Relaxed point defects in Hg2Br3F (C2/m)

Each is one defect in a periodic cell, named by the atoms that it adds and removes. Nearby atoms may have rearranged, and its site needn't be the most stable one. Unless it was free, the lattice is the bulk crystal's, which may come from another functional.

One interstitial H atom (Br24F8HHg16, charge +1), loosely relaxed in r2SCAN+rVV10:
49
Lattice="7.8255 6.3463 -0.247 -1.3041 6.3463 -10.674 -7.8255 10.5772 0.247" pbc="T T T"
Br 4.028 12.666 -9.845
Hg 1.566 8.655 -9.643
Br -3.774 10.601 -9.586
Br -3.792 14.801 -9.572
Br -3.76 19.036 -9.584
Hg 1.588 12.759 -9.382
Hg -6.286 14.627 -9.391
Hg 1.601 16.855 -9.387
Br -0.89 12.708 -8.885
Br -0.889 16.905 -8.901
Br -0.843 8.284 -8.83
Br -0.852 21.364 -8.79
F 1.491 10.553 -8.037
F 1.549 14.812 -7.934
F -6.336 12.709 -7.797
F -5.551 16.917 -7.517
H -4.622 16.932 -7.5
Hg -0.317 10.595 -6.898
Hg -0.317 14.807 -6.864
Hg -0.308 19.009 -6.895
Hg -0.462 6.367 -6.844
Br 5.389 8.48 -5.803
Br -2.43 10.526 -5.537
Br -2.435 14.837 -5.498
Br -2.632 6.352 -5.366
Br 0.931 8.273 -5.275
Br 1.082 12.658 -5.162
Br 1.116 16.959 -5.178
Br -6.874 14.958 -5.032
Hg -1.133 4.279 -3.809
Hg -1.173 8.422 -3.8
Hg -1.006 12.665 -3.757
Hg -0.969 16.931 -3.764
F 4.991 6.359 -2.954
F 4.866 10.571 -2.894
F -2.839 12.689 -2.664
F -2.969 8.447 -2.576
Br -0.417 10.487 -1.85
Br -0.429 2.187 -1.831
Br -0.432 6.339 -1.83
Br -0.392 14.815 -1.778
Hg 4.918 8.471 -1.529
Hg -2.909 6.304 -1.26
Hg -2.874 14.846 -1.306
Hg -2.885 10.561 -1.24
Br 2.488 4.208 -1.142
Br 2.473 8.447 -1.073
Br 2.446 12.694 -1.072
Br -5.342 10.606 -0.806

One interstitial H atom (Br24F8HHg16, charge -1), loosely relaxed in r2SCAN+rVV10:
49
Lattice="7.8255 6.3463 -0.247 -1.3041 6.3463 -10.674 -7.8255 10.5772 0.247" pbc="T T T"
Br -3.664 10.548 -9.86
Br 4.039 12.62 -9.808
Hg -6.124 14.41 -9.471
Br -3.783 19.188 -9.477
Hg 1.537 8.56 -9.421
Hg 1.579 12.694 -9.419
Hg 1.773 16.747 -9.436
Br -3.758 15.216 -9.162
Br -0.918 12.759 -8.946
Br -0.692 16.949 -8.868
Br -0.694 20.899 -8.852
Br -0.874 8.17 -8.634
F 1.403 10.576 -8.026
F 1.623 14.741 -8.018
F -5.869 12.505 -7.89
H -4.913 16.549 -7.816
F -5.629 17.042 -7.418
Hg -0.317 14.869 -6.952
Hg -0.446 10.615 -6.874
Hg -0.728 6.187 -6.624
Hg 0.372 19.128 -6.627
Br -2.692 10.807 -5.66
Br -2.1 18.886 -5.691
Br -2.448 14.883 -5.506
Br 0.88 12.693 -5.24
Br 1.25 16.613 -5.146
Br 0.78 8.742 -5.018
Br -3.563 6.995 -4.714
Hg -1.083 4.644 -4.501
Br -6.228 14.225 -4.488
Hg -1.542 8.521 -3.939
Hg -1.223 12.737 -3.797
Hg -0.963 16.986 -3.824
F 5.137 10.386 -3.308
F 4.911 6.287 -3.005
F -3.035 12.785 -2.605
F -2.866 8.672 -2.135
Br -0.481 6.253 -2.05
Hg -3.033 6.165 -1.886
Br -0.43 10.741 -1.853
Br -0.391 1.982 -1.836
Br -0.46 14.825 -1.822
Hg 4.948 8.474 -1.736
Hg -2.957 14.919 -1.286
Br 2.514 8.432 -1.199
Br 2.479 12.657 -1.146
Br 2.409 4.191 -0.987
Hg -2.84 10.799 -1.044
Br -5.331 10.633 -0.602

One interstitial H atom (Br24F8HHg16, atomic moments summing to 0.7 μB), loosely relaxed in r2SCAN+rVV10:
49
Lattice="7.8255 6.3463 -0.247 -1.3041 6.3463 -10.674 -7.8255 10.5772 0.247" pbc="T T T"
Br 4.084 12.662 -9.829
Br -3.776 10.582 -9.606
Hg 1.577 8.679 -9.534
Br -3.777 14.848 -9.501
Br -3.777 19.035 -9.521
Hg 1.636 12.726 -9.354
Hg 1.608 16.85 -9.381
Hg -6.235 14.619 -9.268
Br -0.87 8.581 -8.962
Br -0.857 21.067 -8.963
Br -0.857 12.696 -8.861
Br -0.879 16.881 -8.879
F 1.591 10.627 -7.961
F 1.581 14.793 -7.941
F -6.243 12.618 -7.755
H -4.491 16.98 -7.723
F -5.392 16.969 -7.438
Hg -0.55 6.367 -6.933
Hg -0.3 14.784 -6.866
Hg -0.268 19.04 -6.883
Hg -0.269 10.563 -6.844
Br 5.353 8.393 -5.859
Br -2.469 10.616 -5.554
Br -2.443 14.822 -5.513
Br -2.803 6.343 -5.186
Br 1.109 16.901 -5.197
Br 0.99 8.536 -5.092
Br 1.08 12.701 -5.142
Br -6.815 14.709 -4.893
Hg -1.213 4.312 -3.931
Hg -1.238 8.377 -3.881
Hg -1.051 12.648 -3.781
Hg -1.015 16.971 -3.816
F 4.936 6.361 -2.986
F 4.86 10.493 -2.918
F -2.895 12.717 -2.678
F -2.969 8.496 -2.59
Br -0.442 2.13 -1.875
Br -0.466 6.318 -1.814
Br -0.461 10.557 -1.818
Br -0.414 14.833 -1.847
Hg 4.922 8.437 -1.518
Hg -2.939 6.278 -1.336
Hg -2.922 10.596 -1.262
Hg -2.889 14.868 -1.345
Br 2.489 4.257 -1.134
Br 2.445 12.668 -1.102
Br 2.47 8.414 -1.04
Br -5.361 10.611 -0.757
